Relaxed point defects in CdMgSe2 (I-42d)

Each is one defect in a periodic cell, named by the atoms that it adds and removes. Nearby atoms may have rearranged, and its site needn't be the most stable one. Unless it was free, the lattice is the bulk crystal's, which may come from another functional.

One Se vacancy (Cd12Mg12Se23, charge +2), relaxed in r2SCAN+rVV10:
47
Lattice="3.0031 -9.0094 -6.0221 3.0031 9.0094 -6.0221 9.0094 -3.0031 6.0221" pbc="T T T"
Cd 5.997 -3.047 -9.119
Mg 9.333 -0.368 -8.638
Cd 5.653 3.355 -8.647
Se 4.456 -4.565 -7.557
Se 7.443 -1.503 -7.502
Se 4.489 1.377 -7.52
Mg 6.346 -5.647 -6.373
Cd 3.048 -2.906 -6.041
Mg 6.033 0.014 -5.999
Mg 12.023 0.008 -5.98
Cd 9.006 2.989 -5.961
Mg 5.994 5.999 -5.974
Cd 9.006 -3.033 -5.944
Se 13.397 -4.521 -4.511
Se 4.597 -1.467 -4.514
Se 10.575 -1.473 -4.525
Se 7.456 1.478 -4.507
Se 4.591 4.454 -4.53
Se 7.415 -4.534 -4.433
Cd 2.991 0.034 -3.065
Cd 9.08 -6.035 -3.01
Mg 5.987 -2.956 -3.015
Mg 11.971 -2.98 -3.044
Cd 9.028 0.011 -2.969
Mg 6.051 2.979 -3.03
Se 10.461 -10.398 -1.551
Se 1.554 -1.619 -1.558
Se 7.541 -7.544 -1.467
Se 4.55 -4.395 -1.456
Se 10.515 -4.413 -1.526
Se 7.51 -1.581 -1.519
Se 4.534 1.539 -1.531
Se 10.55 1.607 -1.515
Se 7.49 4.448 -1.503
Cd 11.638 5.641 -0.419
Mg 8.997 -3.012 -0.036
Cd 6.074 0.009 -0.009
Cd 11.971 -0.021 0.008
Mg 8.983 2.975 -0.028
Se 10.48 -7.472 1.448
Se 7.587 -4.484 1.496
Se 4.41 -1.453 1.46
Se 10.405 -1.522 1.48
Se 7.608 1.49 1.502
Mg 9.004 -6.009 2.941
Cd 5.964 -3.019 2.945
Mg 9.022 -0.026 2.972

One Se vacancy (Cd12Mg12Se23, charge -2), relaxed in r2SCAN+rVV10:
47
Lattice="3.0031 -9.0094 -6.0221 3.0031 9.0094 -6.0221 9.0094 -3.0031 6.0221" pbc="T T T"
Cd 5.928 -2.858 -9.146
Mg 8.791 0.241 -8.925
Se 4.485 -4.488 -7.611
Se 4.49 1.434 -7.563
Se 7.493 -1.473 -7.487
Cd 3.714 -8.228 -6.059
Mg 5.703 -6.224 -6.117
Mg 5.945 -0.006 -6.06
Cd 8.887 -3.145 -5.988
Mg 12.061 -0.046 -5.938
Se 13.599 -4.237 -4.694
Se 7.246 -4.699 -4.54
Se 10.5 -1.582 -4.513
Se 4.558 -1.537 -4.531
Se 7.406 1.491 -4.545
Se 4.552 4.539 -4.524
Cd 3.765 -6.774 -3.057
Mg 5.985 3.011 -3.053
Cd 8.983 -6.041 -3.009
Mg 5.944 -3.069 -2.997
Mg 12.054 -3.041 -3.037
Cd 2.967 -0.071 -2.973
Cd 8.971 -0.015 -3.008
Se 10.461 -10.427 -1.536
Se 4.437 -4.426 -1.488
Se 10.499 -4.45 -1.504
Se 1.41 -1.581 -1.498
Se 7.465 -1.61 -1.49
Se 4.5 1.588 -1.544
Se 10.491 1.581 -1.529
Se 7.486 4.427 -1.533
Se 7.554 -7.592 -1.41
Cd 5.995 -5.942 -0.022
Mg 8.999 -3.02 0.025
Mg 2.964 -2.944 -0.034
Cd 5.982 0.038 0.014
Cd 12.017 -0.018 -0.031
Mg 9.127 3.15 -0.006
Cd 11.914 -6.119 0.066
Se 7.635 1.579 1.444
Se 10.422 -1.496 1.523
Se 4.261 -1.321 1.535
Se 7.577 -4.506 1.564
Se 10.606 -7.751 1.657
Mg 9.106 -6.111 2.965
Cd 5.908 -2.895 2.98
Mg 8.961 0.019 3.022

One Se vacancy (Cd32Mg32Se63, charge -1, atomic moments summing to 0.4 μB), relaxed in r2SCAN+rVV10:
127
Lattice="12.0126 12.0126 0 -12.0126 12.0126 0 0 12.0126 12.0441" pbc="T T T"
Mg -2.91 3.009 0.033
Cd -5.99 6.01 0.008
Mg -3.009 8.993 0.01
Mg 3.006 8.996 0.005
Mg -9.03 9.074 -0.001
Cd -6.044 12.014 0.011
Cd 0.002 12.003 0
Cd 6.037 12.014 0.001
Mg -3 15.015 0
Cd -6.056 17.956 0.04
Mg -2.883 21.135 0.03
Cd -0.048 5.926 0.059
Cd -11.426 12.621 0.218
Se -7.715 16.382 1.446
Se -4.4 19.54 1.442
Se -1.372 22.74 1.367
Se -4.404 7.489 1.542
Se 1.586 7.484 1.493
Se -1.577 10.502 1.51
Se 4.437 10.508 1.497
Se -4.426 13.511 1.501
Se 1.589 13.513 1.499
Se 7.616 13.511 1.502
Se -1.573 16.526 1.497
Se 4.435 16.515 1.513
Se 1.592 19.539 1.506
Se -1.385 4.295 1.631
Se -7.704 10.638 1.567
Cd -11.456 14.406 2.773
Cd -0.038 21.103 2.93
Mg -2.897 5.901 2.963
Cd 0.017 8.984 3.007
Cd -6.044 9.057 2.972
Mg -3.001 12.012 3.008
Mg 3.016 12.007 3.005
Cd -6.042 15.009 2.987
Cd 0.006 15.019 3.003
Cd 6.035 15.001 3.006
Mg -9.039 17.951 3.009
Mg -3.008 18.045 2.984
Mg 3.007 18.029 3.004
Cd -5.98 21.004 2.991
Mg -2.908 24.013 2.975
Mg 2.776 24.22 3.02
Se -10.555 16.505 4.443
Se -1.487 7.403 4.505
Se -4.502 10.585 4.51
Se 1.512 10.585 4.51
Se -7.529 13.435 4.512
Se -1.496 13.437 4.508
Se 4.515 13.43 4.512
Se -4.52 16.604 4.475
Se 1.509 16.601 4.511
Se 7.54 16.59 4.501
Se -7.505 19.413 4.475
Se 4.524 19.446 4.501
Se -1.491 19.474 4.47
Se -4.474 22.607 4.476
Se 1.488 22.599 4.524
Se -1.434 25.458 4.467
Cd -2.983 8.991 6.01
Mg -6.005 12.013 6.016
Mg 0.014 12.016 6.02
Cd -3.017 15.024 5.997
Cd 3.007 15.007 6.023
Cd -9.025 15.054 6.009
Mg -11.978 17.968 5.984
Mg -6.007 18.02 6.012
Mg -0.001 18.048 5.992
Mg 6.039 18.017 5.999
Cd -8.996 20.994 6.005
Cd -3 21.022 6.01
Cd 3.018 21.025 6.008
Mg -5.979 24.017 6.006
Mg -0.023 24.032 6.016
Cd -2.948 26.99 5.973
Se -1.412 10.51 7.515
Se -4.566 13.51 7.529
Se 1.429 13.515 7.53
Se -7.412 16.523 7.539
Se -1.43 16.538 7.488
Se 4.601 16.524 7.509
Se -10.593 19.517 7.522
Se -4.582 19.52 7.526
Se 1.431 19.523 7.524
Se 7.442 19.516 7.53
Se -7.418 22.515 7.503
Se -1.427 22.511 7.544
Se 4.605 22.513 7.535
Se -4.574 25.533 7.52
Se 1.433 25.52 7.53
Se -1.417 28.526 7.527
Mg -5.98 15.021 9.044
Mg -0.027 15.021 9.022
Mg 6.003 15.012 9.033
Cd -8.998 18.037 9.037
Cd -3.001 18.01 9.039
Cd 3.019 18.014 9.035
Mg -6.011 21.023 9.032
Mg -0.003 21.004 9.046
Cd -9.024 23.977 9.048
Cd -3.018 24.018 9.037
Cd 3.013 24.02 9.031
Mg 0.008 27.025 9.027
Cd -2.985 30.031 9.048
Cd -2.935 12.044 9.07
Mg 6.039 21.019 9.053
Mg -11.975 21.065 9.06
Se 1.487 16.445 10.519
Se 1.508 22.434 10.54
Se 7.546 22.453 10.539
Se -7.525 25.603 10.53
Se -1.499 25.601 10.538
Se 4.519 25.604 10.538
Se -4.508 28.448 10.547
Se 1.514 28.45 10.535
Se -1.482 31.63 10.541
Se -1.423 13.583 10.584
Se -4.473 16.428 10.571
Se -7.507 19.623 10.568
Se -1.495 19.576 10.565
Se 4.523 19.591 10.55
Se -4.523 22.441 10.563
Se -10.555 22.523 10.608
Mg 2.768 14.806 12.02
Mg 3.018 27.031 12.042
Cd 0.022 30.047 12.039

One Se vacancy (Cd32Mg32Se63, charge +1, atomic moments summing to 0.3 μB), relaxed in r2SCAN+rVV10:
127
Lattice="12.0126 12.0126 0 -12.0126 12.0126 0 0 12.0126 12.0441" pbc="T T T"
Cd -0.022 6.042 0.019
Mg -3.005 9.011 0.007
Mg 3.005 9.013 0.004
Cd -5.97 12.011 0.006
Cd -0.001 12.007 0.006
Cd 5.999 12.007 0.003
Mg -2.995 15.019 0
Mg 3.002 15.013 0.004
Mg 8.984 15.035 0.015
Cd -6.009 18.005 0.008
Cd 5.996 18.017 0.005
Mg -3.016 21.004 0.002
Mg 2.991 21.007 0.009
Se -1.546 4.472 1.508
Se -4.422 7.499 1.507
Se 1.585 7.511 1.511
Se -7.608 10.535 1.497
Se -1.584 10.507 1.512
Se 4.424 10.51 1.512
Se -4.412 13.51 1.509
Se 1.58 13.512 1.506
Se 7.586 13.512 1.504
Se -7.601 16.495 1.548
Se -1.585 16.514 1.516
Se 4.424 16.514 1.51
Se -4.437 19.511 1.513
Se 1.582 19.501 1.5
Se -1.588 22.506 1.548
Cd -11.937 14.902 2.902
Mg -2.989 5.993 3.014
Mg 2.982 6.015 3.032
Cd -0.002 9.01 3.019
Cd 5.995 9.006 3.018
Mg -2.997 12.003 3.021
Mg 3 12.013 3.013
Mg 8.985 12.02 3.026
Cd -5.967 15 3.023
Cd 0.001 15.007 3.014
Cd 6.004 15.011 3.015
Mg -3.01 18.011 3.014
Mg 3.005 18.007 3.016
Cd -0.003 20.956 3.014
Cd 6.013 21.011 3.013
Mg 3.104 23.882 3.182
Se -1.498 7.422 4.52
Se -4.512 10.587 4.52
Se 1.502 10.59 4.521
Se -1.504 13.431 4.521
Se 4.505 13.43 4.519
Se -7.519 13.461 4.531
Se -10.525 16.535 4.471
Se -4.511 16.597 4.527
Se 1.498 16.596 4.52
Se 7.515 16.589 4.515
Se -7.517 19.435 4.523
Se -1.518 19.429 4.53
Se 4.506 19.439 4.515
Se -4.512 22.599 4.522
Se 1.462 22.571 4.536
Se -1.465 25.435 4.482
Cd 2.995 9.006 6.026
Mg -0.003 12.009 6.019
Mg 6.006 12.015 6.025
Cd -3.004 15.007 6.022
Cd 3.009 15.016 6.012
Mg -12.008 17.996 6.006
Mg -6.014 18.021 6.029
Mg -0.002 18.012 6.023
Mg 6.016 18.014 6.023
Cd -3.016 21.018 6.031
Cd 3.012 20.989 6.049
Cd 9.011 21.012 6.028
Mg -0.016 24.027 6.045
Mg 6.008 24.018 6.034
Cd -2.982 27.021 6.005
Cd 2.975 27.04 6.063
Se -1.419 10.511 7.534
Se -4.591 13.517 7.533
Se 1.419 13.518 7.521
Se -7.432 16.519 7.532
Se -1.433 16.521 7.526
Se 4.586 16.511 7.531
Se -10.599 19.513 7.529
Se -4.596 19.52 7.535
Se 1.411 19.51 7.541
Se 7.429 19.516 7.536
Se -7.431 22.523 7.53
Se -1.431 22.518 7.531
Se 4.582 22.516 7.53
Se -4.576 25.529 7.523
Se 1.415 25.514 7.544
Se -1.418 28.523 7.525
Cd 2.998 12.016 8.999
Mg -0.004 15.02 9.002
Cd -3.013 18.018 9.035
Cd 3.012 18.018 9.028
Mg -6.015 21.02 9.038
Mg -0.004 21.026 9.04
Mg 6.007 21.014 9.041
Cd -3.005 24.024 9.037
Cd 3.005 24.013 9.047
Cd 8.995 24.013 9.024
Mg -6.003 27.023 9.033
Mg -0.007 27.024 9.042
Mg 5.997 27.028 9.041
Cd -2.999 30.023 9.034
Cd 2.997 30.028 9.041
Mg 0.002 33.036 9.039
Se -1.514 13.627 10.537
Se -4.514 16.442 10.54
Se 1.461 16.448 10.542
Se -7.519 19.607 10.546
Se -1.513 19.604 10.537
Se -4.51 22.439 10.54
Se 1.499 22.436 10.545
Se 7.511 22.441 10.546
Se -1.506 25.601 10.544
Se 4.503 25.603 10.542
Se -4.511 28.443 10.545
Se 1.501 28.444 10.54
Se -1.5 31.614 10.543
Se 4.503 19.587 10.551
Se -10.507 22.484 10.571
Se -7.525 25.587 10.56
Mg 3.092 15.157 11.934
Cd 11.862 23.952 11.971
Cd -0.01 30.011 12.04

One Se vacancy (Cd12Mg12Se23, charge +1, atomic moments summing to 0.3 μB), relaxed in HSE06:
47
Lattice="3.0031 -9.0094 -6.0221 3.0031 9.0094 -6.0221 9.0094 -3.0031 6.0221" pbc="T T T"
Cd 6.018 -3.044 -9.072
Mg 9.114 -0.146 -8.88
Se 4.551 1.42 -7.592
Se 4.467 -4.573 -7.543
Se 7.467 -1.454 -7.522
Mg 6.085 -5.867 -6.136
Cd 3.034 2.998 -6.082
Mg 6.005 5.973 -6.053
Cd 9.002 -3.024 -6.005
Mg 5.996 0.019 -6.021
Cd 8.988 3.03 -5.994
Se 7.411 -4.525 -4.484
Se 13.436 -4.503 -4.503
Se 4.583 -1.49 -4.521
Se 10.575 -1.492 -4.535
Se 7.426 1.503 -4.514
Se 4.595 4.483 -4.538
Cd 3.08 -6.093 -3.129
Cd 2.999 0.024 -3.051
Cd 9.045 -6.018 -3.013
Mg 5.989 -2.986 -3.004
Mg 11.996 -2.981 -3.025
Cd 9.015 0.015 -3.01
Mg 6.01 3 -3.009
Se 4.494 -4.469 -1.559
Se 10.497 -10.381 -1.533
Se 7.491 -7.553 -1.51
Se 10.508 -4.413 -1.523
Se 7.504 -1.57 -1.516
Se 1.519 -1.531 -1.487
Se 4.484 1.576 -1.492
Se 10.534 1.596 -1.526
Se 7.507 4.447 -1.518
Cd 11.857 5.939 -0.114
Mg 8.996 -8.981 0.011
Cd 12.002 -5.966 -0.001
Mg 9.003 -2.997 -0.019
Cd 6.038 0.018 -0.01
Mg 9.02 3.011 -0.033
Se 10.472 -7.517 1.497
Se 7.594 -4.492 1.508
Se 4.396 -1.471 1.459
Se 10.453 -1.493 1.457
Se 7.603 1.517 1.485
Mg 9.041 -5.994 3.003
Cd 5.991 -2.988 2.978
Mg 9.031 -0.005 2.952

One Se vacancy (Cd12Mg12Se23), relaxed in HSE06:
47
Lattice="3.0031 -9.0094 -6.0221 3.0031 9.0094 -6.0221 9.0094 -3.0031 6.0221" pbc="T T T"
Cd 5.962 -3.007 -9.099
Mg 9.04 -0.152 -8.971
Se 4.578 1.439 -7.636
Se 4.447 -4.56 -7.547
Se 7.453 -1.458 -7.516
Mg 5.938 -5.961 -6.072
Cd 3.064 2.981 -6.095
Cd 8.986 -3.031 -6.002
Mg 5.954 0.022 -6.028
Cd 8.941 3.041 -6.043
Cd 3.312 -8.536 -5.59
Se 13.529 -4.392 -4.569
Se 7.363 -4.553 -4.51
Se 4.541 -1.491 -4.51
Se 10.564 -1.506 -4.525
Se 7.401 1.502 -4.508
Se 4.588 4.494 -4.528
Cd 3.262 -6.424 -3.479
Cd 9.009 -6.03 -3.026
Mg 5.938 -3.029 -3.001
Mg 12.027 -3.016 -3.024
Cd 2.94 -0.025 -2.983
Cd 9 0.007 -3.011
Mg 5.983 3.002 -2.987
Se 4.402 -4.582 -1.673
Se 7.449 -7.591 -1.544
Se 10.486 -4.427 -1.528
Se 7.47 -1.589 -1.52
Se 4.446 1.58 -1.462
Se 10.521 1.582 -1.511
Se 7.505 4.435 -1.5
Se 10.569 -10.43 -1.432
Se 1.437 -1.43 -1.336
Mg 2.99 -3.06 -0.099
Mg 9.004 -8.981 -0.002
Cd 11.94 -6.008 0.031
Mg 8.993 -2.999 -0.009
Cd 6.02 0.022 0.007
Mg 9.084 3.07 -0.003
Se 7.584 -4.526 1.502
Se 4.424 -1.537 1.468
Se 10.452 -1.492 1.465
Se 7.618 1.533 1.479
Se 10.465 -7.556 1.567
Mg 8.987 -0.028 2.988
Mg 9.065 -5.959 3.08
Cd 6.066 -2.988 3.063

One Se vacancy (Cd12Mg12Se23, charge -1, atomic moments summing to 0.4 μB), relaxed in HSE06:
47
Lattice="3.0031 -9.0094 -6.0221 3.0031 9.0094 -6.0221 9.0094 -3.0031 6.0221" pbc="T T T"
Cd 5.952 -2.935 -9.109
Mg 8.826 0.153 -8.985
Se 4.469 -4.54 -7.579
Se 4.541 1.427 -7.595
Se 7.473 -1.445 -7.508
Mg 5.736 -6.179 -6.061
Cd 3.047 2.989 -6.074
Cd 8.923 -3.087 -6.003
Mg 5.953 0.002 -6.032
Mg 12.029 -0.008 -5.98
Cd 3.511 -8.416 -5.843
Se 7.275 -4.65 -4.558
Se 13.601 -4.297 -4.64
Se 10.525 -1.55 -4.519
Se 4.548 -1.526 -4.525
Se 7.402 1.497 -4.511
Se 4.575 4.518 -4.521
Cd 3.538 -6.594 -3.252
Cd 8.979 -6.025 -3.032
Mg 5.951 -3.058 -3.008
Mg 12.049 -3.03 -3.04
Cd 2.965 -0.043 -2.994
Cd 8.986 -0.007 -3.002
Mg 5.977 3.007 -3.002
Se 4.443 -4.5 -1.555
Se 10.522 -10.413 -1.492
Se 7.499 -7.583 -1.478
Se 10.497 -4.445 -1.526
Se 7.462 -1.602 -1.502
Se 4.456 1.581 -1.494
Se 10.514 1.58 -1.521
Se 7.499 4.436 -1.511
Se 1.451 -1.522 -1.439
Cd 11.928 -6.075 0.039
Cd 5.983 -5.961 0.002
Mg 2.999 -2.994 -0.044
Mg 9 -3.013 0.001
Cd 5.99 0.027 0.013
Mg 9.121 3.12 -0.005
Se 7.589 -4.508 1.546
Se 10.442 -1.493 1.48
Se 4.319 -1.389 1.536
Se 7.624 1.568 1.45
Se 10.571 -7.688 1.618
Mg 9.103 -6.054 3.013
Cd 5.977 -2.926 3.025
Mg 8.976 0.007 2.986

One Se vacancy (Cd12Mg12Se23, charge -2), relaxed in HSE06:
47
Lattice="3.0031 -9.0094 -6.0221 3.0031 9.0094 -6.0221 9.0094 -3.0031 6.0221" pbc="T T T"
Cd 5.923 -2.862 -9.141
Mg 8.8 0.232 -8.912
Se 4.478 -4.487 -7.611
Se 4.48 1.423 -7.554
Se 7.486 -1.48 -7.484
Cd 3.713 -8.229 -6.082
Mg 5.715 -6.218 -6.132
Mg 5.942 -0.01 -6.057
Cd 8.889 -3.142 -5.984
Mg 12.061 -0.041 -5.939
Se 13.591 -4.248 -4.683
Se 7.25 -4.698 -4.539
Se 10.506 -1.582 -4.512
Se 4.555 -1.54 -4.529
Se 7.407 1.49 -4.547
Se 4.55 4.542 -4.525
Mg 5.988 3.014 -3.056
Cd 3.765 -6.775 -3.027
Cd 8.984 -6.04 -3.009
Mg 5.946 -3.066 -2.998
Mg 12.05 -3.046 -3.034
Cd 2.969 -0.068 -2.979
Cd 8.973 -0.015 -3.01
Se 4.506 1.583 -1.552
Se 10.454 -10.416 -1.543
Se 10.495 -4.452 -1.504
Se 4.449 -4.42 -1.48
Se 1.418 -1.584 -1.509
Se 7.467 -1.606 -1.491
Se 10.492 1.581 -1.528
Se 7.486 4.428 -1.531
Se 7.558 -7.586 -1.41
Cd 5.997 -5.946 -0.019
Mg 8.998 -3.02 0.023
Mg 2.965 -2.944 -0.034
Cd 5.982 0.035 0.013
Cd 12.017 -0.017 -0.029
Mg 9.124 3.146 -0.002
Cd 11.915 -6.113 0.064
Se 7.627 1.576 1.443
Se 10.421 -1.497 1.521
Se 4.265 -1.325 1.537
Se 10.6 -7.736 1.643
Se 7.574 -4.501 1.562
Mg 9.101 -6.11 2.959
Cd 5.91 -2.898 2.982
Mg 8.962 0.021 3.02
